Relaxed structures from a DFT study of a vacancy of Mo beside an adatom of H in free-standing monolayer 2H-MoS2

They can include metastable forms and reference structures, such as a clean host or a free molecule. Learned potentials proposed many of the starting structures, and made any amorphous part.

A slab (HMo35S72, charge -2, net moment 1 μB), relaxed in r2SCAN+rVV10:
108
Lattice="19.0338 0 0 -9.5169 16.4837 0 0 0 19" pbc="T T F"
S 6.359 1.826 7.412
S 9.532 1.822 7.416
S 12.714 1.812 7.43
S 0.025 1.944 7.403
S 3.185 1.875 7.385
S -1.579 4.619 7.409
S 1.601 4.636 7.403
S 4.769 4.595 7.408
S 7.942 4.572 7.414
S 11.119 4.564 7.42
S 14.296 4.556 7.421
S -3.17 7.336 7.412
S 3.171 7.348 7.408
S 6.345 7.324 7.42
S 9.522 7.315 7.421
S 12.698 7.312 7.418
S -0.001 7.356 7.406
S -4.756 10.069 7.409
S -1.592 10.083 7.41
S 1.576 10.082 7.416
S 4.743 10.065 7.422
S 7.918 10.054 7.435
S 11.104 10.061 7.432
S -6.354 12.811 7.391
S -3.186 12.824 7.417
S -0.008 12.819 7.414
S 3.157 12.808 7.43
S 6.32 12.788 7.45
S 9.47 12.784 7.437
S 4.734 15.534 7.438
S -4.746 15.563 7.372
S -1.578 15.559 7.405
S 1.582 15.555 7.422
S 15.919 1.783 7.457
S 7.928 15.539 7.618
S -8.23 15.744 7.886
Mo 3.287 0.067 8.943
Mo 1.628 2.81 8.95
Mo 7.944 2.739 8.966
Mo 11.118 2.733 8.975
Mo 14.303 2.73 8.983
Mo -1.527 2.801 8.965
Mo 4.769 2.762 8.959
Mo -3.167 5.514 8.97
Mo 0.007 5.538 8.964
Mo 3.182 5.532 8.964
Mo 6.353 5.492 8.968
Mo 9.528 5.482 8.972
Mo 12.706 5.48 8.972
Mo -4.753 8.243 8.97
Mo 4.75 8.24 8.976
Mo 7.931 8.223 8.981
Mo 11.112 8.224 8.975
Mo -1.587 8.259 8.968
Mo 1.582 8.257 8.97
Mo -6.324 10.984 8.972
Mo -3.178 10.988 8.968
Mo -0.011 10.993 8.972
Mo 3.154 10.978 8.983
Mo 6.313 10.952 8.996
Mo 9.506 10.959 8.993
Mo 7.892 13.63 9.032
Mo 11.091 13.601 8.974
Mo -4.781 13.747 8.963
Mo -1.591 13.736 8.967
Mo 1.568 13.725 8.981
Mo 4.725 13.704 9.002
Mo 6.275 16.422 9.018
Mo -3.161 16.461 8.959
Mo -0.004 16.473 8.971
Mo 3.153 16.463 8.991
S -8.259 15.763 9.927
S 6.352 1.822 10.508
S 9.523 1.823 10.525
S 12.704 1.824 10.535
S 15.92 1.823 10.521
S 0.026 1.915 10.485
S 3.179 1.865 10.52
S -1.572 4.62 10.524
S 1.601 4.623 10.516
S 4.764 4.586 10.519
S 7.938 4.567 10.522
S 11.117 4.566 10.525
S 14.296 4.568 10.528
S -3.167 7.337 10.527
S 3.165 7.338 10.532
S 6.341 7.312 10.529
S 9.526 7.308 10.53
S 12.702 7.312 10.526
S -0.002 7.351 10.529
S 4.73 10.048 10.546
S 7.919 10.038 10.545
S -4.751 10.07 10.531
S -1.595 10.082 10.528
S 1.566 10.074 10.534
S 11.121 10.052 10.527
S -6.342 12.816 10.547
S -3.19 12.828 10.513
S -0.021 12.817 10.532
S 3.136 12.798 10.549
S -4.759 15.573 10.535
S -1.59 15.561 10.526
S 1.561 15.555 10.538
S 6.29 12.751 10.568
S 9.51 12.766 10.574
S 4.695 15.534 10.569
S 7.875 15.505 10.635
H 7.078 15.041 11.628

A slab (HMo35S72, charge -2, net moment 3 μB), relaxed in HSE06:
108
Lattice="18.902 0 0 -9.451 16.3696 0 0 0 19" pbc="T T F"
S 3.11 1.795 7.384
S 6.292 1.811 7.387
S 9.453 1.816 7.398
S 12.614 1.81 7.417
S -0.012 1.908 7.381
S 4.715 4.543 7.387
S 7.872 4.545 7.393
S 11.027 4.542 7.4
S 14.182 4.535 7.406
S -1.579 4.578 7.4
S 1.571 4.591 7.383
S -3.149 7.286 7.393
S 0.001 7.3 7.387
S 3.151 7.291 7.39
S 6.3 7.278 7.399
S 9.448 7.279 7.401
S 12.6 7.275 7.399
S -4.716 9.999 7.393
S -1.566 10.008 7.391
S 1.579 10.012 7.396
S 4.725 10.009 7.407
S 7.875 10.019 7.418
S 11.019 10.014 7.407
S -6.276 12.713 7.4
S -3.129 12.72 7.387
S 0.01 12.731 7.396
S 3.151 12.732 7.415
S 6.289 12.736 7.429
S -7.805 15.404 7.382
S -4.689 15.434 7.383
S 4.723 15.447 7.429
S -1.562 15.452 7.39
S 1.579 15.456 7.406
S 15.79 1.789 7.452
S 9.444 12.779 7.452
S 7.985 15.523 7.665
Mo 4.706 2.717 8.925
Mo 7.868 2.724 8.937
Mo 11.025 2.725 8.95
Mo 1.544 2.768 8.913
Mo -3.155 5.481 8.946
Mo -0.001 5.496 8.938
Mo 3.151 5.477 8.934
Mo 6.293 5.451 8.937
Mo 9.447 5.454 8.942
Mo 12.602 5.455 8.946
Mo -4.721 8.187 8.942
Mo -1.572 8.198 8.941
Mo 1.575 8.198 8.941
Mo 4.721 8.186 8.946
Mo 11.025 8.186 8.946
Mo -6.282 10.897 8.947
Mo -3.137 10.909 8.941
Mo 0.004 10.915 8.944
Mo -4.692 13.62 8.938
Mo -1.564 13.634 8.941
Mo -6.282 16.323 8.914
Mo -3.133 16.359 8.935
Mo -0.001 16.365 8.946
Mo 14.184 2.727 8.966
Mo -1.546 2.78 8.963
Mo 7.873 8.185 8.95
Mo 3.144 10.91 8.955
Mo 6.286 10.904 8.969
Mo 9.454 10.92 8.966
Mo -7.816 13.64 8.964
Mo 1.57 13.637 8.955
Mo 4.705 13.629 8.982
Mo 7.819 13.605 9.016
Mo 6.241 16.338 9.016
Mo 3.135 16.361 8.969
S 3.102 1.791 10.447
S 6.281 1.814 10.477
S 9.44 1.819 10.489
S 12.597 1.823 10.505
S 15.78 1.838 10.511
S -0.01 1.888 10.478
S 4.712 4.532 10.477
S 7.867 4.542 10.484
S 11.023 4.548 10.491
S -1.573 4.6 10.495
S 1.573 4.571 10.477
S 14.179 4.555 10.497
S -3.147 7.291 10.493
S 0.002 7.297 10.493
S 3.146 7.279 10.49
S 6.295 7.266 10.489
S 9.45 7.271 10.491
S 12.603 7.276 10.489
S -4.71 9.998 10.493
S -1.569 10.007 10.492
S 1.57 10.003 10.497
S 4.711 9.988 10.505
S 7.877 9.997 10.506
S 11.035 10.001 10.498
S -6.254 12.707 10.496
S -3.13 12.722 10.493
S -0.003 12.727 10.497
S 3.126 12.718 10.514
S 6.256 12.692 10.548
S 9.482 12.747 10.512
S -7.82 15.417 10.478
S -4.705 15.446 10.477
S 4.669 15.441 10.547
S -1.573 15.454 10.49
S 1.555 15.455 10.505
S 7.867 15.455 10.603
H 7.092 15.008 11.619

A slab (HMo35S72, charge -2, net moment 1 μB), relaxed in HSE06:
108
Lattice="18.902 0 0 -9.451 16.3696 0 0 0 19" pbc="T T F"
S 6.316 1.814 7.421
S 9.466 1.81 7.423
S 12.626 1.799 7.438
S 0.023 1.943 7.411
S 3.164 1.866 7.395
S 7.887 4.542 7.422
S 11.041 4.533 7.427
S 14.196 4.525 7.428
S -1.568 4.593 7.417
S 1.591 4.606 7.412
S 4.736 4.565 7.416
S -3.15 7.287 7.42
S -0.002 7.307 7.414
S 3.148 7.299 7.416
S 6.301 7.273 7.428
S 9.456 7.264 7.429
S 12.609 7.262 7.426
S -4.725 10 7.418
S -1.583 10.015 7.418
S 1.563 10.013 7.423
S 4.708 9.995 7.429
S 7.862 9.983 7.442
S 11.026 9.99 7.44
S -6.313 12.721 7.401
S -3.168 12.737 7.427
S -0.011 12.731 7.421
S 3.132 12.719 7.437
S 9.403 12.692 7.445
S 1.569 15.448 7.43
S 4.696 15.425 7.443
S -4.715 15.458 7.383
S -1.569 15.452 7.413
S 15.813 1.773 7.468
S 6.274 12.698 7.457
S 7.863 15.425 7.616
S -8.188 15.64 7.905
Mo 3.259 0.07 8.946
Mo 4.738 2.746 8.959
Mo 7.89 2.722 8.965
Mo 11.041 2.715 8.974
Mo 14.203 2.712 8.982
Mo -1.516 2.792 8.967
Mo 1.623 2.794 8.952
Mo 9.462 5.444 8.971
Mo 12.617 5.442 8.972
Mo -3.147 5.478 8.97
Mo 0.006 5.503 8.964
Mo 3.161 5.496 8.964
Mo 6.309 5.455 8.968
Mo -4.722 8.187 8.97
Mo -1.577 8.203 8.968
Mo 1.57 8.201 8.97
Mo 4.716 8.183 8.975
Mo 7.875 8.165 8.98
Mo 11.034 8.166 8.975
Mo -6.282 10.907 8.973
Mo -3.158 10.913 8.968
Mo -0.014 10.918 8.971
Mo 3.131 10.902 8.982
Mo 6.267 10.875 8.994
Mo 9.439 10.879 8.993
Mo 7.837 13.531 9.031
Mo 11.01 13.51 8.976
Mo -1.582 13.642 8.967
Mo 1.555 13.63 8.98
Mo 4.689 13.609 9
Mo -4.752 13.654 8.964
Mo -3.139 16.349 8.959
Mo 3.128 16.35 8.99
Mo 6.223 16.304 9.017
Mo -0.005 16.36 8.971
S -8.207 15.66 9.93
S 6.309 1.811 10.5
S 9.457 1.812 10.516
S 12.616 1.812 10.526
S 15.813 1.815 10.51
S 0.023 1.919 10.485
S 3.16 1.857 10.513
S 7.883 4.537 10.514
S 11.039 4.535 10.517
S 14.196 4.537 10.519
S -1.563 4.596 10.517
S 1.591 4.595 10.508
S 4.732 4.557 10.51
S -3.147 7.288 10.518
S -0.003 7.302 10.52
S 3.143 7.289 10.523
S 6.296 7.263 10.52
S 9.459 7.257 10.521
S 12.613 7.261 10.518
S -4.719 10 10.523
S -1.586 10.014 10.519
S 1.554 10.005 10.525
S 4.695 9.978 10.536
S 7.862 9.967 10.535
S 11.043 9.98 10.519
S -6.3 12.725 10.54
S -3.171 12.741 10.505
S -0.023 12.729 10.523
S 3.112 12.709 10.539
S 1.548 15.448 10.529
S -4.726 15.469 10.527
S -1.58 15.454 10.518
S 6.244 12.66 10.558
S 9.443 12.672 10.564
S 4.656 15.424 10.563
S 7.816 15.395 10.617
H 7.032 14.935 11.617

A slab (HMo35S72, charge -2, net moment 1 μB), relaxed in HSE06:
108
Lattice="18.902 0 0 -9.451 16.3696 0 0 0 19" pbc="T T F"
S 3.054 1.763 7.419
S 6.268 1.807 7.393
S 9.44 1.814 7.4
S 12.6 1.813 7.415
S 15.761 1.806 7.431
S -0.018 1.956 7.387
S 4.699 4.524 7.393
S 7.858 4.537 7.396
S 11.016 4.541 7.4
S 14.171 4.543 7.406
S -1.595 4.596 7.398
S 1.564 4.618 7.384
S -3.151 7.293 7.39
S 0 7.313 7.386
S 3.153 7.297 7.393
S 6.292 7.268 7.401
S 9.441 7.27 7.4
S 12.596 7.272 7.399
S -4.71 9.994 7.391
S -1.56 10.012 7.391
S 1.588 10.021 7.396
S 4.732 10.015 7.407
S 7.871 10.005 7.416
S 11.02 10.001 7.407
S -6.268 12.691 7.399
S -3.118 12.713 7.387
S 0.022 12.734 7.396
S 3.169 12.742 7.415
S 6.319 12.745 7.44
S 9.445 12.747 7.433
S -7.766 15.376 7.39
S -4.67 15.414 7.384
S -1.555 15.451 7.393
S 1.588 15.46 7.406
S 4.747 15.469 7.44
S 8.028 15.549 7.704
Mo 4.678 2.7 8.933
Mo 7.851 2.717 8.941
Mo 1.474 2.809 8.929
Mo 6.279 5.44 8.941
Mo 9.436 5.448 8.944
Mo -3.163 5.493 8.946
Mo -0.007 5.514 8.94
Mo 3.148 5.481 8.938
Mo 12.592 5.455 8.946
Mo -4.721 8.187 8.942
Mo -1.572 8.205 8.941
Mo 1.576 8.207 8.942
Mo 4.723 8.191 8.947
Mo 11.021 8.177 8.946
Mo -6.275 10.883 8.947
Mo -3.131 10.905 8.941
Mo 0.012 10.92 8.944
Mo -4.679 13.606 8.94
Mo -1.555 13.631 8.942
Mo -6.281 16.241 8.93
Mo -3.13 16.354 8.938
Mo 0.004 16.364 8.947
Mo 12.592 -0.001 8.969
Mo 15.733 0.01 9.013
Mo 11.013 2.726 8.951
Mo 14.168 2.731 8.963
Mo -1.604 2.793 8.957
Mo 7.867 8.174 8.951
Mo 3.155 10.919 8.955
Mo 6.296 10.905 8.969
Mo 9.449 10.904 8.964
Mo -7.832 13.584 8.959
Mo 1.583 13.642 8.955
Mo 4.726 13.642 8.98
Mo 7.875 13.62 9.013
S 3.05 1.761 10.44
S 6.261 1.807 10.481
S 9.43 1.816 10.491
S 12.585 1.827 10.506
S -0.012 1.941 10.473
S 15.755 1.855 10.52
S 4.696 4.518 10.481
S 7.855 4.535 10.486
S 11.013 4.546 10.492
S -1.589 4.611 10.495
S 1.565 4.608 10.487
S 14.169 4.561 10.495
S -3.15 7.298 10.495
S 0 7.311 10.495
S 3.148 7.288 10.491
S 6.288 7.258 10.491
S 9.444 7.264 10.492
S 12.599 7.274 10.489
S -4.705 9.992 10.495
S -1.562 10.011 10.493
S 1.579 10.012 10.498
S 4.719 9.996 10.506
S 7.875 9.986 10.507
S 11.034 9.989 10.496
S -6.251 12.687 10.497
S -3.119 12.713 10.495
S 0.01 12.73 10.498
S 3.146 12.729 10.512
S 6.287 12.706 10.533
S 9.484 12.717 10.521
S -7.775 15.388 10.476
S -4.677 15.42 10.488
S -1.564 15.451 10.491
S 1.566 15.458 10.506
S 4.697 15.462 10.533
S 7.889 15.468 10.611
H 7.104 15.015 11.616

A slab (HMo35S72, net moment 1 μB), relaxed in HSE06:
108
Lattice="18.902 0 0 -9.451 16.3696 0 0 0 19" pbc="T T F"
S 6.292 1.809 7.824
S 9.449 1.817 7.8
S 12.611 1.814 7.78
S 15.806 1.787 7.769
S 0 1.963 7.768
S 4.73 4.527 7.805
S 7.88 4.54 7.799
S 11.031 4.544 7.79
S 14.185 4.541 7.78
S -1.577 4.626 7.772
S 1.588 4.578 7.799
S -3.158 7.299 7.791
S -0.002 7.309 7.782
S 3.154 7.286 7.785
S 6.309 7.27 7.793
S 9.459 7.275 7.799
S 12.602 7.277 7.8
S -4.733 10.016 7.819
S -1.588 10.02 7.801
S 1.563 10.011 7.788
S 4.719 9.996 7.785
S 7.895 10.01 7.806
S 11.03 10.015 7.825
S -3.165 12.74 7.834
S -0.02 12.735 7.801
S 3.122 12.717 7.783
S 6.282 12.706 7.801
S 4.658 15.422 7.773
S 7.758 15.39 7.773
S -1.589 15.46 7.819
S 1.551 15.455 7.791
S 3.112 1.782 7.866
S -6.305 12.745 7.873
S 9.463 12.781 7.868
S -4.738 15.456 7.872
S -8.033 15.553 8.205
Mo 11.039 2.725 9.336
Mo 14.207 2.71 9.313
Mo -1.511 2.797 9.285
Mo 12.611 5.447 9.336
Mo -3.157 5.478 9.331
Mo 0.003 5.504 9.332
Mo 3.164 5.479 9.339
Mo 6.306 5.454 9.344
Mo 9.458 5.452 9.343
Mo -1.577 8.2 9.342
Mo 1.574 8.198 9.336
Mo 4.727 8.184 9.335
Mo 7.881 8.181 9.345
Mo -0.006 10.917 9.347
Mo 3.139 10.907 9.336
Mo 6.288 10.89 9.341
Mo 1.561 13.635 9.342
Mo 4.687 13.615 9.334
Mo 6.275 16.279 9.288
Mo 3.129 16.365 9.331
Mo 6.314 0.005 9.389
Mo 9.449 0 9.351
Mo 4.724 2.722 9.375
Mo 7.881 2.728 9.355
Mo 1.566 2.79 9.381
Mo -4.726 8.187 9.351
Mo 11.028 8.18 9.356
Mo -3.151 10.914 9.368
Mo 9.455 10.916 9.377
Mo 12.604 10.899 9.389
Mo -4.713 13.634 9.414
Mo -1.576 13.641 9.368
Mo 7.82 13.617 9.384
Mo -7.837 13.621 9.466
Mo -6.264 16.342 9.462
S 15.83 1.775 10.814
S 6.315 1.834 10.921
S 9.469 1.823 10.894
S 12.632 1.818 10.873
S 3.131 1.851 10.941
S 0.012 1.952 10.891
S 11.038 4.54 10.885
S 14.192 4.521 10.873
S -1.575 4.586 10.868
S 1.584 4.622 10.892
S 4.73 4.559 10.898
S 7.884 4.551 10.894
S -3.149 7.28 10.891
S 0.001 7.302 10.89
S 3.154 7.292 10.886
S 6.302 7.274 10.887
S 9.451 7.265 10.895
S 12.606 7.257 10.894
S -4.714 9.982 10.919
S -1.569 10.003 10.903
S 1.572 10.005 10.89
S 4.713 9.992 10.887
S 7.867 9.992 10.899
S 11.02 9.982 10.922
S -3.124 12.717 10.934
S 0.004 12.727 10.903
S 3.128 12.718 10.891
S 6.241 12.687 10.894
S 9.412 12.729 10.945
S 4.692 15.441 10.87
S 7.767 15.385 10.895
S -1.551 15.461 10.918
S 1.572 15.457 10.891
H -8.796 15.996 10.936
S -6.257 12.676 10.977
S -4.656 15.45 10.976
S -7.652 15.33 11.232

A slab (HMo35S72, charge -1), relaxed in HSE06:
108
Lattice="18.902 0 0 -9.451 16.3696 0 0 0 19" pbc="T T F"
S 15.82 1.749 7.442
S 6.324 1.816 7.407
S 9.47 1.81 7.41
S 12.63 1.798 7.422
S 3.181 1.871 7.372
S 0.039 1.985 7.359
S 7.892 4.541 7.405
S 11.044 4.529 7.409
S 14.198 4.52 7.404
S -1.566 4.605 7.387
S 1.604 4.618 7.388
S 4.744 4.569 7.399
S -3.152 7.291 7.4
S -0.001 7.314 7.393
S 3.151 7.303 7.397
S 6.304 7.273 7.411
S 9.458 7.261 7.412
S 12.61 7.259 7.408
S -4.731 10.007 7.406
S -1.588 10.023 7.404
S 1.562 10.018 7.41
S 4.708 9.994 7.416
S 7.862 9.978 7.431
S 11.026 9.986 7.429
S -6.335 12.734 7.412
S -3.181 12.747 7.421
S -0.015 12.737 7.412
S 3.132 12.719 7.428
S 9.403 12.686 7.44
S 1.566 15.45 7.422
S 4.682 15.416 7.44
S -4.731 15.472 7.391
S -1.574 15.456 7.405
S 6.279 12.69 7.455
S 7.851 15.424 7.653
S -8.243 15.676 7.977
Mo 3.237 0.1 8.945
Mo -1.479 2.797 8.932
Mo 1.645 2.799 8.925
Mo 4.748 2.751 8.944
Mo -3.149 5.474 8.945
Mo 0.009 5.507 8.938
Mo 3.167 5.501 8.946
Mo -1.578 8.205 8.949
Mo 7.896 2.725 8.952
Mo 11.047 2.715 8.96
Mo 14.214 2.708 8.959
Mo 9.466 5.442 8.955
Mo 12.622 5.437 8.952
Mo 6.315 5.456 8.952
Mo -4.724 8.187 8.953
Mo 1.57 8.203 8.952
Mo 4.718 8.182 8.96
Mo 7.878 8.16 8.966
Mo 11.036 8.159 8.96
Mo -6.29 10.906 8.966
Mo -3.165 10.918 8.957
Mo -0.017 10.921 8.959
Mo 3.131 10.902 8.97
Mo 6.267 10.866 8.985
Mo 9.439 10.87 8.986
Mo 7.844 13.506 9.048
Mo 10.975 13.515 8.99
Mo -1.588 13.648 8.959
Mo 1.554 13.632 8.971
Mo 4.688 13.605 8.997
Mo -4.766 13.664 8.961
Mo 6.233 16.273 8.996
Mo -3.142 16.359 8.953
Mo -0.006 16.363 8.961
Mo 3.128 16.355 8.982
S -8.195 15.652 10.004
S 0.025 1.919 10.435
S 6.316 1.82 10.491
S 9.462 1.816 10.505
S 12.627 1.82 10.512
S 15.831 1.793 10.477
S 3.174 1.876 10.506
S 7.889 4.539 10.5
S 11.045 4.535 10.501
S 14.203 4.53 10.498
S -1.561 4.598 10.488
S 1.596 4.601 10.486
S 4.738 4.564 10.494
S -3.148 7.285 10.497
S -0.004 7.301 10.5
S 3.144 7.291 10.507
S 6.298 7.26 10.506
S 9.462 7.251 10.507
S 12.617 7.254 10.501
S -4.722 9.998 10.511
S -1.59 10.013 10.504
S 1.551 10.004 10.511
S 4.692 9.971 10.526
S 7.861 9.954 10.526
S 11.044 9.967 10.511
S -6.309 12.724 10.533
S -3.178 12.746 10.496
S -0.027 12.731 10.513
S 3.108 12.706 10.532
S -4.735 15.484 10.518
S -1.583 15.459 10.51
S 1.546 15.451 10.52
S 6.235 12.641 10.56
S 9.445 12.644 10.577
S 4.652 15.424 10.55
S 7.784 15.356 10.636
H 6.999 14.911 11.641

A slab (HMo35S72, charge -1, net moment 2 μB), relaxed in HSE06:
108
Lattice="18.902 0 0 -9.451 16.3696 0 0 0 19" pbc="T T F"
S 3.08 1.777 7.382
S 6.281 1.81 7.381
S 9.446 1.816 7.396
S 12.605 1.815 7.414
S 15.768 1.799 7.44
S -0.022 1.952 7.367
S 4.708 4.534 7.381
S 7.865 4.54 7.39
S 11.019 4.542 7.397
S 14.172 4.543 7.402
S -1.593 4.596 7.391
S 1.568 4.613 7.377
S -3.151 7.292 7.388
S 0.001 7.31 7.382
S 3.154 7.296 7.388
S 6.296 7.272 7.396
S 9.443 7.272 7.397
S 12.597 7.272 7.396
S -4.711 9.994 7.388
S -1.56 10.012 7.389
S 1.589 10.02 7.395
S 4.734 10.014 7.407
S 7.875 10.008 7.415
S 11.02 10.001 7.403
S -6.268 12.692 7.393
S -3.12 12.715 7.383
S 0.021 12.735 7.395
S 3.168 12.742 7.416
S 6.314 12.745 7.441
S 9.443 12.755 7.442
S -7.773 15.375 7.371
S -4.673 15.42 7.378
S -1.556 15.453 7.388
S 1.588 15.462 7.406
S 4.744 15.464 7.441
S 8.004 15.533 7.665
Mo 4.686 2.705 8.917
Mo 7.857 2.721 8.934
Mo 11.016 2.727 8.948
Mo 1.494 2.784 8.899
Mo 6.285 5.443 8.934
Mo 9.44 5.45 8.94
Mo -3.164 5.489 8.942
Mo -0.006 5.506 8.932
Mo 3.151 5.476 8.93
Mo 12.594 5.455 8.944
Mo -4.722 8.186 8.939
Mo -1.571 8.202 8.938
Mo 1.578 8.202 8.939
Mo 4.725 8.188 8.945
Mo 7.871 8.176 8.949
Mo 11.022 8.178 8.944
Mo -6.279 10.884 8.943
Mo -3.133 10.907 8.938
Mo 0.011 10.919 8.943
Mo -4.686 13.61 8.933
Mo -1.558 13.634 8.939
Mo -6.293 16.271 8.901
Mo -3.133 16.36 8.93
Mo 0.003 16.367 8.944
Mo 12.593 0.002 8.97
Mo 15.723 0.001 9.016
Mo 14.173 2.734 8.963
Mo -1.579 2.795 8.956
Mo 3.156 10.917 8.955
Mo 6.298 10.905 8.97
Mo 9.455 10.906 8.964
Mo -7.819 13.604 8.959
Mo 1.582 13.644 8.955
Mo 4.726 13.641 8.983
Mo 7.862 13.615 9.018
S 3.066 1.77 10.425
S 6.266 1.812 10.473
S 9.432 1.82 10.488
S 12.588 1.83 10.506
S -0.018 1.922 10.463
S 15.761 1.851 10.517
S 4.702 4.52 10.472
S 7.858 4.537 10.482
S 11.015 4.548 10.491
S -1.584 4.614 10.492
S 1.568 4.584 10.469
S 14.17 4.563 10.496
S -3.149 7.296 10.491
S 0.002 7.304 10.49
S 3.149 7.281 10.487
S 6.292 7.258 10.488
S 9.446 7.264 10.491
S 12.6 7.274 10.488
S -4.707 9.993 10.491
S -1.564 10.01 10.49
S 1.578 10.009 10.496
S 4.72 9.991 10.505
S 7.879 9.986 10.507
S 11.038 9.989 10.496
S -6.246 12.689 10.494
S -3.124 12.719 10.49
S 0.006 12.731 10.496
S 3.142 12.727 10.513
S 6.281 12.701 10.539
S 9.484 12.722 10.518
S -7.794 15.391 10.467
S -4.696 15.435 10.47
S -1.57 15.455 10.487
S 1.562 15.461 10.505
S 4.689 15.458 10.538
S 7.879 15.462 10.622
H 7.101 15.014 11.633

A slab (HMo35S72, charge -1), relaxed in HSE06:
108
Lattice="18.902 0 0 -9.451 16.3696 0 0 0 19" pbc="T T F"
S 9.457 1.819 7.849
S 12.624 1.817 7.835
S 15.826 1.781 7.849
S 7.886 4.544 7.848
S 11.04 4.545 7.84
S 14.199 4.536 7.838
S -1.557 4.583 7.849
S -3.149 7.285 7.846
S 0.001 7.283 7.845
S 3.146 7.269 7.841
S 6.309 7.272 7.841
S 9.463 7.278 7.842
S 12.609 7.276 7.847
S -1.588 10.009 7.848
S 1.555 9.996 7.836
S 4.705 9.981 7.827
S 7.894 10.013 7.838
S -0.026 12.729 7.844
S 3.103 12.706 7.818
S 6.243 12.681 7.821
S 7.677 15.343 7.754
S 4.644 15.421 7.817
S 1.545 15.453 7.834
S 0.014 1.828 7.94
S 3.145 1.804 7.915
S 6.303 1.815 7.877
S 1.591 4.539 7.882
S 4.732 4.539 7.866
S -4.727 10.013 7.86
S 11.033 10.022 7.857
S -6.284 12.745 7.894
S -3.164 12.743 7.874
S 9.462 12.801 7.877
S -4.755 15.482 7.923
S -1.592 15.462 7.861
S -8.038 15.541 8.232
Mo 6.255 16.28 9.338
Mo 6.318 0.003 9.433
Mo 4.743 2.734 9.434
Mo 7.893 2.733 9.404
Mo 11.046 2.725 9.386
Mo 14.216 2.712 9.377
Mo -1.476 2.774 9.402
Mo 12.617 5.448 9.387
Mo -3.148 5.468 9.391
Mo 0.006 5.486 9.408
Mo 3.163 5.476 9.407
Mo 6.316 5.461 9.396
Mo 9.465 5.457 9.389
Mo -4.722 8.186 9.397
Mo -1.574 8.193 9.395
Mo 1.573 8.189 9.391
Mo 4.722 8.179 9.384
Mo 7.885 8.19 9.384
Mo 11.032 8.189 9.395
Mo -6.298 10.906 9.422
Mo -3.15 10.915 9.41
Mo -0.01 10.911 9.392
Mo 3.129 10.9 9.378
Mo 6.278 10.882 9.373
Mo 9.456 10.934 9.397
Mo -4.713 13.64 9.448
Mo -1.578 13.642 9.41
Mo 1.554 13.63 9.384
Mo 4.668 13.602 9.365
Mo 7.779 13.621 9.374
Mo -0.004 16.367 9.396
Mo 3.121 16.359 9.377
Mo 3.184 0.046 9.525
Mo 1.62 2.743 9.467
Mo -7.806 13.658 9.458
S 15.818 1.748 10.889
S 9.475 1.821 10.941
S 12.632 1.812 10.924
S 11.043 4.543 10.933
S 14.196 4.524 10.932
S 7.895 4.556 10.943
S -3.148 7.279 10.942
S 0.002 7.297 10.949
S 3.154 7.291 10.945
S 6.31 7.285 10.933
S 9.456 7.277 10.935
S 12.607 7.266 10.938
S -1.573 10.002 10.949
S 1.568 10.003 10.937
S 4.709 9.991 10.928
S 7.876 10.011 10.929
S -0.002 12.725 10.945
S 3.118 12.71 10.931
S 6.234 12.683 10.915
S 9.409 12.78 10.93
S 4.677 15.425 10.907
S 7.732 15.353 10.918
S 1.566 15.451 10.935
H -8.841 15.989 10.936
S 6.335 1.832 10.97
S 0.003 1.932 11.002
S 3.186 1.874 11.027
S -1.572 4.588 10.951
S 1.592 4.597 10.969
S 4.747 4.572 10.957
S -4.718 9.99 10.956
S 11.013 10.004 10.952
S -6.265 12.695 11
S -3.13 12.722 10.973
S -4.665 15.461 11.014
S -1.554 15.458 10.963
S -7.678 15.367 11.246
